Relaxed structures from a DFT study of these cases:
- trichloro(cyclopentadienyl)hafnium adsorbed on amorphous MoO3 with 4.1 OH per nm² (a model of molybdenum's native oxide)
- the reaction HfCpCl3 → Hf(C5H5)Cl2* + Cl* (HfCpCl3 = trichloro(cyclopentadienyl)hafnium) on amorphous MoO3 with 4.1 OH per nm² (a model of molybdenum's native oxide)
- the reaction O-H* + HfCpCl3 → O-Hf(C5H5)Cl2* + HCl (HfCpCl3 = trichloro(cyclopentadienyl)hafnium) on amorphous MoO3 with 4.1 OH per nm² (a model of molybdenum's native oxide)
- the reaction O-H* + HfCpCl3 → O-HfCl3* + CpH (HfCpCl3 = trichloro(cyclopentadienyl)hafnium) on amorphous MoO3 with 4.1 OH per nm² (a model of molybdenum's native oxide)

They can include metastable forms and reference structures, such as a clean host or a free molecule. Learned potentials proposed many of the starting structures, and made any amorphous part.

A slab (Cl3H5HfMo24O75), relaxed in r2SCAN+rVV10 with the first 43 atoms held:
108
Lattice="13 0 0 -6.5 11.2583 0 0 0 32.5" pbc="T T F"
O -2.15 4.494 6
O -0.95 9.185 7.228
O 8.567 1.091 7.396
Mo -2.117 4.834 7.626
O -1.539 6.527 7.747
O 6.435 5.624 7.984
O 9.152 5.327 8.115
O -0.499 4.086 8.322
O 10.257 3.019 8.43
O 5.812 8.746 8.506
O 2.169 2.164 8.592
O 3.189 4.625 8.637
Mo -1.074 8.255 8.609
O 0.763 7.199 8.722
Mo 8.962 1.84 8.828
O 2.924 8.847 8.979
O 7.749 3.328 9.081
Mo 7.602 5.463 9.164
O -2.623 8.65 9.317
O 4.824 2.537 9.488
Mo 2.947 3.269 9.6
O 0.022 9.267 9.84
O 9.829 0.616 9.915
O -0.38 1.605 9.936
O 7.693 7.056 9.885
Mo 1.635 8.255 9.87
Mo -0.29 3.282 9.985
O -5.095 9.765 10.029
O 7.378 1.193 10.089
Mo 6.277 8.704 10.109
O -2.503 11.09 10.23
Mo 6.331 2.698 10.397
O 1.331 3.843 10.587
O 6.424 4.612 10.554
O -1.199 6.78 10.633
O 5.244 7.024 10.683
O 5.21 9.742 10.908
Mo -3.538 9.984 10.949
O 9.081 5.018 10.977
O -1.529 3.874 11.064
O 2.178 7.141 11.236
O 3.85 4.557 11.278
O 2.118 9.838 11.312
O 3.02 2.05 11.462
Mo 9.036 0.248 11.624
O 9.104 2.45 11.729
Mo 4.906 5.761 11.889
O -2.704 8.597 11.98
O 5.973 2.439 12.053
Mo 9.677 4.053 12.284
Mo -1.5 7.24 12.256
O -4.094 10.895 12.35
O 7.141 8.263 12.388
O 10.34 0.187 12.658
O 7.547 0.506 12.846
O 0.164 7.761 12.754
O -2.134 5.755 12.941
Mo 2.768 1.687 13.148
O 0.854 2.08 13.07
O 6.118 5.114 13.084
O 3.902 6.654 13.082
Mo 1.934 7.019 13.206
O 11.148 3.169 13.534
O 4.566 0.705 13.571
O 8.612 4.404 13.617
O 1.407 5.508 13.727
O 3.368 3.07 13.886
Mo 6.284 1.143 13.977
Mo 7.055 8.363 14.121
Mo -0.496 2.34 14.295
O -1.858 7.973 14.432
O 2.154 8.068 14.541
O 6.567 2.825 14.616
O 5.659 9.29 14.625
O -4.51 9.095 14.842
O 2.169 0.742 14.901
O 11.944 0.819 14.903
Mo 6.707 4.717 14.91
O 7.077 6.709 14.859
H -2.25 10.651 14.855
H 2.849 9.449 15.03
O 6.563 0.199 15.332
O 3.307 10.299 15.28
O 0.128 3.283 15.615
O 5.277 4.884 15.735
O -2.468 10.313 15.745
H 8.501 6.783 16.013
Mo -2.484 8.313 16.002
O 7.942 4.627 16.22
O -3.566 6.692 16.292
Mo 4.833 10.432 16.276
O 10.054 2.876 16.45
Mo -4.405 10.966 16.371
O -1.468 5.174 16.583
O -6.164 10.699 16.583
Cl 2.347 5.22 16.769
Mo 9.835 4.537 16.877
H 10.54 1.421 17.083
O -1.217 8.089 17.057
O 4.788 9.084 17.251
O -3.892 9.194 17.342
O 10.807 0.507 17.392
Hf 0.229 4.54 17.447
O 2.541 0.704 17.633
H -3.609 9.291 18.26
O 9.646 4.558 18.539
Cl 0.08 2.519 18.598
Cl -0.047 5.955 19.285

A slab (C5Cl2H10HfMo24O75), relaxed in r2SCAN+rVV10 with the first 43 atoms held:
117
Lattice="13 0 0 -6.5 11.2583 0 0 0 32.5" pbc="T T F"
O -2.15 4.494 6
O -0.95 9.185 7.228
O 8.567 1.091 7.396
Mo -2.117 4.834 7.626
O -1.539 6.527 7.747
O 6.435 5.624 7.984
O 9.152 5.327 8.115
O -0.499 4.086 8.322
O 10.257 3.019 8.43
O 5.812 8.746 8.506
O 2.169 2.164 8.592
O 3.189 4.625 8.637
Mo -1.074 8.255 8.609
O 0.763 7.199 8.722
Mo 8.962 1.84 8.828
O 2.924 8.847 8.979
O 7.749 3.328 9.081
Mo 7.602 5.463 9.164
O -2.623 8.65 9.317
O 4.824 2.537 9.488
Mo 2.947 3.269 9.6
O 0.022 9.267 9.84
O 9.829 0.616 9.915
O -0.38 1.605 9.936
O 7.693 7.056 9.885
Mo 1.635 8.255 9.87
Mo -0.29 3.282 9.985
O -5.095 9.765 10.029
O 7.378 1.193 10.089
Mo 6.277 8.704 10.109
O -2.503 11.09 10.23
Mo 6.331 2.698 10.397
O 1.331 3.843 10.587
O 6.424 4.612 10.554
O -1.199 6.78 10.633
O 5.244 7.024 10.683
O 5.21 9.742 10.908
Mo -3.538 9.984 10.949
O 9.081 5.018 10.977
O -1.529 3.874 11.064
O 2.178 7.141 11.236
O 3.85 4.557 11.278
O 2.118 9.838 11.312
O 3.036 2.049 11.444
Mo 9.026 0.251 11.619
O 9.064 2.444 11.702
Mo 4.912 5.756 11.887
O -2.711 8.6 11.982
O 5.974 2.441 12.056
Mo 9.659 4.033 12.285
Mo -1.514 7.234 12.251
O 7.103 8.295 12.421
O -4.093 10.896 12.351
O 10.322 0.195 12.664
O 7.529 0.493 12.84
O 0.148 7.715 12.807
O -2.178 5.766 12.908
O 0.854 2.073 13.013
Mo 2.734 1.7 13.127
O 6.099 5.088 13.115
O 3.932 6.681 13.066
Mo 1.957 7.072 13.221
O 11.085 3.131 13.489
O 4.566 0.705 13.578
O 8.571 4.393 13.599
O 3.357 3.071 13.874
O 1.531 5.582 13.866
Mo 6.276 1.134 13.975
Mo 7 8.4 14.15
Mo -0.531 2.297 14.247
O -1.954 8.024 14.462
O 2.228 8.201 14.479
O 6.577 2.816 14.641
O 5.62 9.334 14.657
O 2.152 0.763 14.886
O 11.896 0.766 14.889
Mo 6.716 4.694 14.91
O 6.999 6.734 14.863
O -4.544 9.093 14.911
H -2.287 10.739 14.86
H 2.824 9.545 15.09
O 6.558 0.189 15.33
O 3.255 10.394 15.396
O 0.048 3.192 15.545
O -1.997 5.079 15.485
O 5.314 4.855 15.786
O -2.505 10.387 15.75
H 8.27 6.889 15.915
Mo -2.694 8.41 15.961
O 8.012 4.651 16.203
O -3.831 6.911 16.318
Mo 4.816 10.56 16.317
Mo -4.417 11.122 16.446
O -6.163 10.826 16.625
Mo 9.927 4.76 16.726
O 10.124 3.077 17.057
O -1.575 7.931 17.17
H 10.602 1.56 17.279
O 4.857 9.188 17.271
O -3.892 9.424 17.442
O 10.857 0.611 17.492
O 2.483 0.984 17.619
Cl 1.028 6.924 17.693
O -2.413 5.606 18.2
H -3.416 9.475 18.296
Hf -0.956 6.757 18.995
H 0.913 4.272 19.403
Cl -1.968 8.785 19.891
H -1.657 3.876 20.046
C 0.316 4.892 20.055
C -1.034 4.683 20.4
H 1.732 6.52 20.61
C 0.751 6.083 20.696
C -1.455 5.76 21.213
C -0.338 6.614 21.412
H -2.447 5.913 21.608
H -0.339 7.529 21.981

A slab (C5Cl2H10HfMo24O75), relaxed in r2SCAN+rVV10 with the first 43 atoms held:
117
Lattice="13 0 0 -6.5 11.2583 0 0 0 32.5" pbc="T T F"
O -2.15 4.494 6
O -0.95 9.185 7.228
O 8.567 1.091 7.396
Mo -2.117 4.834 7.626
O -1.539 6.527 7.747
O 6.435 5.624 7.984
O 9.152 5.327 8.115
O -0.499 4.086 8.322
O 10.257 3.019 8.43
O 5.812 8.746 8.506
O 2.169 2.164 8.592
O 3.189 4.625 8.637
Mo -1.074 8.255 8.609
O 0.763 7.199 8.722
Mo 8.962 1.84 8.828
O 2.924 8.847 8.979
O 7.749 3.328 9.081
Mo 7.602 5.463 9.164
O -2.623 8.65 9.317
O 4.824 2.537 9.488
Mo 2.947 3.269 9.6
O 0.022 9.267 9.84
O 9.829 0.616 9.915
O -0.38 1.605 9.936
O 7.693 7.056 9.885
Mo 1.635 8.255 9.87
Mo -0.29 3.282 9.985
O -5.095 9.765 10.029
O 7.378 1.193 10.089
Mo 6.277 8.704 10.109
O -2.503 11.09 10.23
Mo 6.331 2.698 10.397
O 1.331 3.843 10.587
O 6.424 4.612 10.554
O -1.199 6.78 10.633
O 5.244 7.024 10.683
O 5.21 9.742 10.908
Mo -3.538 9.984 10.949
O 9.081 5.018 10.977
O -1.529 3.874 11.064
O 2.178 7.141 11.236
O 3.85 4.557 11.278
O 2.118 9.838 11.312
O 3.042 2.051 11.442
Mo 9.024 0.252 11.62
O 9.065 2.442 11.693
Mo 4.912 5.757 11.885
O -2.699 8.612 12.002
O 5.972 2.439 12.056
Mo 9.659 4.03 12.282
Mo -1.517 7.233 12.251
O -4.094 10.904 12.342
O 7.122 8.3 12.386
O 10.319 0.198 12.667
O 7.529 0.499 12.841
O 0.14 7.709 12.818
O -2.189 5.768 12.906
O 0.867 2.075 13.03
Mo 2.748 1.702 13.126
O 6.108 5.098 13.11
O 3.934 6.68 13.064
Mo 1.958 7.07 13.213
O 11.088 3.117 13.486
O 4.565 0.7 13.599
O 8.571 4.376 13.598
O 3.369 3.074 13.871
O 1.541 5.578 13.86
Mo 6.276 1.139 13.981
Mo 7.049 8.402 14.12
Mo -0.528 2.293 14.254
O 2.237 8.209 14.459
O 6.559 2.826 14.641
O -1.952 7.999 14.556
O 5.667 9.33 14.665
O 7.073 6.73 14.843
O -4.5 9.101 14.832
O 2.17 0.754 14.881
O 11.925 0.751 14.894
Mo 6.724 4.709 14.905
H -2.238 10.71 15.001
H 2.833 9.508 15.075
O 6.571 0.198 15.337
O -2.032 5.105 15.436
O 3.276 10.352 15.394
O 0.041 3.194 15.556
O 5.318 4.896 15.773
H 8.314 6.893 15.905
O -2.484 10.379 15.888
Mo -2.645 8.385 16.075
O 8.007 4.646 16.212
Mo 4.838 10.522 16.299
O -3.848 6.931 16.429
Mo -4.402 11.163 16.458
Mo 9.93 4.718 16.693
O -6.131 10.816 16.654
O 10.149 3.021 16.939
Cl 1.089 6.689 17.041
H 10.615 1.522 17.223
O -1.522 7.856 17.243
O 4.906 9.161 17.272
O 10.881 0.582 17.465
O -3.912 9.439 17.461
O 2.456 1.078 17.595
H -4.618 8.974 17.921
H 1.154 3.723 18.041
O -2.348 5.49 18.165
Hf -0.542 6.279 18.715
C 0.76 4.161 18.945
H -1.249 3.232 19.112
C -0.504 3.906 19.511
H 2.385 5.551 19.571
C 1.41 5.13 19.757
Cl -0.937 8.137 20.131
C -0.658 4.736 20.648
C 0.541 5.472 20.812
H -1.533 4.8 21.277
H 0.732 6.203 21.58
